Relaxed point defects in Mo2AlC (P63/mmc)

Each is one defect in a periodic cell, named by the atoms that it adds and removes. Nearby atoms may have rearranged, and its site needn't be the most stable one. Unless it was free, the lattice is the bulk crystal's, which may come from another functional.

O in place of one C atom (Al24C23Mo48O), relaxed in r2SCAN:
96
Lattice="-9.034 -5.2158 0 9.034 -5.2158 0 0 0 13.454" pbc="T T T"
C -1.499 -7.835 0
C 1.499 -7.835 0
C -6.035 -5.216 0
C -3.011 -5.216 0
C 0 -5.216 0
C 3.011 -5.216 0
C 6.035 -5.216 0
C -4.517 -2.608 0
C -1.499 -2.597 0
C 1.499 -2.597 0
C 4.517 -2.608 0
O 0 0 0
Mo -3.009 -6.964 1.208
Mo 0 -6.956 1.191
Mo 3.009 -6.964 1.208
Mo -4.527 -4.344 1.208
Mo -1.499 -4.34 1.208
Mo 1.499 -4.34 1.208
Mo 4.527 -4.344 1.208
Mo -3.01 -1.738 1.191
Mo 3.01 -1.738 1.191
Mo -7.491 -4.325 1.262
Mo 7.491 -4.325 1.262
Mo 0 -1.781 1.262
Al 0 -8.686 3.379
Al -4.519 -6.093 3.366
Al -1.498 -6.083 3.366
Al 1.498 -6.083 3.366
Al 4.519 -6.093 3.366
Al -6.034 -3.484 3.375
Al -3.018 -3.472 3.366
Al 0 -3.464 3.375
Al 3.018 -3.472 3.366
Al 6.034 -3.484 3.375
Al -1.512 -0.873 3.379
Al 1.512 -0.873 3.379
Mo -3.01 -6.954 5.521
Mo 0 -6.951 5.531
Mo 3.01 -6.954 5.521
Mo -7.528 -4.346 5.528
Mo -4.517 -4.348 5.521
Mo -1.507 -4.346 5.521
Mo 1.507 -4.346 5.521
Mo 4.517 -4.348 5.521
Mo 7.528 -4.346 5.528
Mo -3.014 -1.74 5.531
Mo 0 -1.74 5.528
Mo 3.014 -1.74 5.531
C -1.507 -7.822 6.727
C 1.507 -7.822 6.727
C -6.02 -5.216 6.727
C -3.011 -5.216 6.727
C 0 -5.216 6.727
C 3.011 -5.216 6.727
C 6.02 -5.216 6.727
C -4.517 -2.608 6.727
C -1.507 -2.61 6.727
C 1.507 -2.61 6.727
C 4.517 -2.608 6.727
C 0 0 6.727
Mo 0 -8.692 7.926
Mo -4.517 -6.084 7.933
Mo -1.507 -6.086 7.933
Mo 1.507 -6.086 7.933
Mo 4.517 -6.084 7.933
Mo -6.02 -3.476 7.923
Mo -3.01 -3.478 7.933
Mo 0 -3.48 7.923
Mo 3.01 -3.478 7.933
Mo 6.02 -3.476 7.923
Mo -1.507 -0.87 7.926
Mo 1.507 -0.87 7.926
Al -3.018 -6.96 10.088
Al 0 -6.967 10.079
Al 3.018 -6.96 10.088
Al -7.522 -4.343 10.075
Al -4.519 -4.338 10.088
Al -1.498 -4.349 10.088
Al 1.498 -4.349 10.088
Al 4.519 -4.338 10.088
Al 7.522 -4.343 10.075
Al -3 -1.732 10.079
Al 0 -1.746 10.075
Al 3 -1.732 10.079
Mo 0 -8.65 12.192
Mo -4.527 -6.088 12.246
Mo -1.499 -6.092 12.246
Mo 1.499 -6.092 12.246
Mo 4.527 -6.088 12.246
Mo -3.009 -3.468 12.246
Mo 3.009 -3.468 12.246
Mo -1.543 -0.891 12.192
Mo 1.543 -0.891 12.192
Mo -6.024 -3.478 12.263
Mo 0 -3.475 12.263
Mo 6.024 -3.478 12.263

One Al vacancy (Al23C24Mo48), relaxed in r2SCAN:
95
Lattice="-9.034 -5.2158 0 9.034 -5.2158 0 0 0 13.454" pbc="T T T"
C -1.509 -7.822 0
C 1.509 -7.822 0
C -6.039 -5.206 0.012
C -3.013 -5.214 0.005
C 0 -5.235 0.012
C 3.013 -5.214 0.005
C 6.039 -5.206 0.012
C -4.515 -2.607 0.005
C -1.506 -2.61 0.005
C 1.506 -2.61 0.005
C 4.515 -2.607 0.005
C 0 -0.003 0
Mo -3 -6.961 1.205
Mo 3 -6.961 1.205
Mo 0 -6.935 1.189
Mo -7.511 -4.356 1.189
Mo 7.511 -4.356 1.189
Mo -4.511 -4.347 1.21
Mo -1.508 -4.341 1.21
Mo 1.508 -4.341 1.21
Mo 4.511 -4.347 1.21
Mo -3.015 -1.743 1.21
Mo 0 -1.726 1.205
Mo 3.015 -1.743 1.21
Al -2.939 -8.689 3.363
Al 2.939 -8.689 3.363
Al -4.505 -6.092 3.363
Al -1.473 -6.15 3.363
Al 1.473 -6.15 3.363
Al 4.505 -6.092 3.363
Al -7.568 -6.024 3.363
Al 7.568 -6.024 3.363
Al -3.011 -3.477 3.363
Al 0 -3.463 3.363
Al 3.011 -3.477 3.363
Mo -3 -6.961 5.522
Mo 3 -6.961 5.522
Mo 0 -6.935 5.538
Mo -7.511 -4.356 5.538
Mo 7.511 -4.356 5.538
Mo -4.511 -4.347 5.517
Mo -1.508 -4.341 5.517
Mo 1.508 -4.341 5.517
Mo 4.511 -4.347 5.517
Mo -3.015 -1.743 5.517
Mo 0 -1.726 5.522
Mo 3.015 -1.743 5.517
C -1.509 -7.822 6.727
C 1.509 -7.822 6.727
C -6.039 -5.206 6.715
C -3.013 -5.214 6.722
C 0 -5.235 6.715
C 3.013 -5.214 6.722
C 6.039 -5.206 6.715
C -4.515 -2.607 6.722
C -1.506 -2.61 6.722
C 1.506 -2.61 6.722
C 4.515 -2.607 6.722
C 0 -0.003 6.727
Mo -3.013 -8.69 7.933
Mo 0 -8.693 7.918
Mo 3.013 -8.69 7.933
Mo -4.522 -6.082 7.924
Mo -1.509 -6.085 7.933
Mo 1.509 -6.085 7.933
Mo 4.522 -6.082 7.924
Mo -3.011 -3.477 7.931
Mo 0 -3.483 7.924
Mo 3.011 -3.477 7.931
Mo -1.504 -0.872 7.933
Mo 1.504 -0.872 7.933
Al -1.494 -9.556 10.09
Al 1.494 -9.556 10.09
Al 0 -6.968 10.09
Al -6.017 -6.949 10.09
Al -3.023 -6.947 10.09
Al 3.023 -6.947 10.09
Al 6.017 -6.949 10.09
Al -4.519 -4.354 10.09
Al 4.519 -4.354 10.09
Al -1.498 -4.345 10.09
Al 1.498 -4.345 10.09
Al 0 -1.752 10.09
Mo -3.013 -8.69 12.248
Mo 3.013 -8.69 12.248
Mo -1.509 -6.085 12.248
Mo 1.509 -6.085 12.248
Mo -1.504 -0.872 12.248
Mo 1.504 -0.872 12.248
Mo 0 -8.693 12.263
Mo -4.522 -6.082 12.257
Mo 4.522 -6.082 12.257
Mo -3.011 -3.477 12.25
Mo 0 -3.483 12.257
Mo 3.011 -3.477 12.25
